Relaxed structures from a DFT study of Al(acac) adsorbed on Mo(111)

They can include metastable forms and reference structures, such as a clean host or a free molecule. Learned potentials proposed many of the starting structures, and made any amorphous part.

A slab (AlC5H7Mo84O2), relaxed in rev-vdW-DF2 with the first 42 atoms held:
99
Lattice="11.7814 0 0 -5.8907 10.203 0 0 0 27.5" pbc="T T F"
Mo 9.257 0.486 6
Mo 1.683 1.943 6
Mo 5.891 3.401 6
Mo -1.683 4.859 6
Mo 2.525 6.316 6
Mo 6.732 7.774 6
Mo -0.841 9.231 6
Mo 6.732 0.972 6.909
Mo -0.841 2.429 6.909
Mo 3.366 3.887 6.909
Mo 7.574 5.344 6.909
Mo 0 6.802 6.909
Mo 4.208 8.26 6.909
Mo -3.366 9.717 6.909
Mo 0 0 7.818
Mo 4.208 1.458 7.818
Mo 8.415 2.915 7.818
Mo 0.842 4.373 7.818
Mo 5.049 5.83 7.818
Mo -2.525 7.288 7.818
Mo 1.683 8.745 7.818
Mo 9.257 0.486 8.727
Mo 1.683 1.943 8.727
Mo 5.891 3.401 8.727
Mo -1.683 4.859 8.727
Mo 2.525 6.316 8.727
Mo 6.732 7.774 8.727
Mo -0.841 9.231 8.727
Mo 6.732 0.972 9.636
Mo -0.841 2.429 9.636
Mo 3.366 3.887 9.636
Mo 7.574 5.344 9.636
Mo 0 6.802 9.636
Mo 4.208 8.26 9.636
Mo -3.366 9.717 9.636
Mo 0 0 10.545
Mo 4.208 1.458 10.545
Mo 8.415 2.915 10.545
Mo 0.842 4.373 10.545
Mo 5.049 5.83 10.545
Mo -2.525 7.288 10.545
Mo 1.683 8.745 10.545
Mo 9.257 0.487 11.467
Mo 1.682 1.936 11.47
Mo 5.888 3.401 11.467
Mo -1.685 4.864 11.466
Mo 2.526 6.313 11.46
Mo 6.732 7.772 11.467
Mo -0.844 9.233 11.468
Mo 6.73 0.971 12.393
Mo -0.838 2.426 12.389
Mo 3.361 3.88 12.363
Mo 7.571 5.346 12.395
Mo -0.004 6.798 12.396
Mo 4.206 8.254 12.395
Mo -3.369 9.706 12.391
Mo 4.187 1.482 13.3
Mo 8.428 2.925 13.295
Mo 0.857 4.355 13.265
Mo 5.036 5.814 13.278
Mo -2.524 7.282 13.298
Mo 1.677 8.748 13.275
Mo 5.87 10.183 13.3
Mo 1.653 1.933 14.229
Mo 5.894 3.417 14.232
Mo 2.518 6.291 14.201
Mo 9.244 0.495 14.277
Mo -1.633 4.86 14.264
Mo 6.706 7.743 14.272
Mo -0.845 9.25 14.271
Mo 6.707 1.03 15.011
Mo -0.824 2.432 15.029
Mo 7.564 5.34 15.02
Mo 0.002 6.802 15.043
Mo -3.382 9.707 15.013
Mo 3.357 3.898 15.122
Mo 4.189 8.231 15.064
Mo 8.434 2.934 15.738
Mo -2.538 7.301 15.748
Mo 1.663 8.79 15.735
Mo 5.873 10.184 15.749
Mo 4.201 1.38 15.755
Mo 0.844 4.28 15.921
Mo 5.028 5.79 15.881
Al 2.365 6.532 16.944
C 4.011 4.353 17.428
C 2.749 3.567 17.473
H 2.907 2.497 17.695
O 3.89 5.752 17.706
O 1.209 5.373 17.844
H 5.305 2.692 17.981
C 1.489 4.028 17.994
H 6.097 4.271 18.057
C 5.142 3.751 18.244
H 0.775 2.199 18.858
H -0.391 3.55 18.919
C 0.671 3.283 19.003
H 4.906 3.825 19.322
H 1.01 3.533 20.026

A slab (AlC5H7Mo84O2), relaxed in rev-vdW-DF2 with the first 42 atoms held:
99
Lattice="11.7814 0 0 -5.8907 10.203 0 0 0 27.5" pbc="T T F"
Mo 9.257 0.486 6
Mo 1.683 1.943 6
Mo 5.891 3.401 6
Mo -1.683 4.859 6
Mo 2.525 6.316 6
Mo 6.732 7.774 6
Mo -0.841 9.231 6
Mo 6.732 0.972 6.909
Mo -0.841 2.429 6.909
Mo 3.366 3.887 6.909
Mo 7.574 5.344 6.909
Mo 0 6.802 6.909
Mo 4.208 8.26 6.909
Mo -3.366 9.717 6.909
Mo 0 0 7.818
Mo 4.208 1.458 7.818
Mo 8.415 2.915 7.818
Mo 0.842 4.373 7.818
Mo 5.049 5.83 7.818
Mo -2.525 7.288 7.818
Mo 1.683 8.745 7.818
Mo 9.257 0.486 8.727
Mo 1.683 1.943 8.727
Mo 5.891 3.401 8.727
Mo -1.683 4.859 8.727
Mo 2.525 6.316 8.727
Mo 6.732 7.774 8.727
Mo -0.841 9.231 8.727
Mo 6.732 0.972 9.636
Mo -0.841 2.429 9.636
Mo 3.366 3.887 9.636
Mo 7.574 5.344 9.636
Mo 0 6.802 9.636
Mo 4.208 8.26 9.636
Mo -3.366 9.717 9.636
Mo 0 0 10.545
Mo 4.208 1.458 10.545
Mo 8.415 2.915 10.545
Mo 0.842 4.373 10.545
Mo 5.049 5.83 10.545
Mo -2.525 7.288 10.545
Mo 1.683 8.745 10.545
Mo 9.255 0.484 11.464
Mo 1.679 1.947 11.468
Mo 5.883 3.399 11.459
Mo -1.678 4.861 11.459
Mo 2.525 6.318 11.47
Mo 6.729 7.771 11.466
Mo -0.84 9.233 11.464
Mo 7.57 5.344 12.348
Mo 6.737 0.969 12.404
Mo -0.85 2.43 12.394
Mo 3.358 3.89 12.383
Mo 0.003 6.801 12.39
Mo 4.203 8.252 12.402
Mo -3.372 9.706 12.384
Mo 11.761 0.007 13.292
Mo 4.194 1.454 13.285
Mo 8.41 2.925 13.256
Mo 0.856 4.37 13.304
Mo 5.059 5.826 13.294
Mo -2.536 7.273 13.279
Mo 1.679 8.76 13.299
Mo 5.898 3.4 14.216
Mo -1.68 4.857 14.238
Mo 9.238 0.512 14.274
Mo 1.657 1.944 14.285
Mo 2.549 6.317 14.293
Mo 6.715 7.753 14.258
Mo -0.853 9.219 14.27
Mo -0.886 2.448 15.033
Mo 7.612 5.313 15.047
Mo -0.006 6.795 15.016
Mo 4.204 8.26 15.031
Mo -3.413 9.662 15.001
Mo 6.735 1.015 15.066
Mo 3.387 3.891 15.089
Mo 11.758 0.012 15.738
Mo 4.113 1.358 15.725
Mo 1.66 8.761 15.741
Mo 0.828 4.377 15.752
Mo 5.061 5.851 15.832
Mo -2.466 7.351 15.777
Mo 8.43 2.999 15.873
Al 5.427 3.312 16.982
C 7.594 4.825 17.388
O 6.149 4.974 17.497
H -3.944 6.996 17.517
H -2.412 6.01 17.821
C 8.269 6.067 17.964
C 8.104 3.586 18.069
H 9.156 3.625 18.381
O 6.021 2.491 18.501
C 7.328 2.569 18.642
H 7.693 0.506 19.04
H 8.095 6.162 19.053
C 7.949 1.487 19.47
H 9.04 1.583 19.531
H 7.518 1.518 20.483
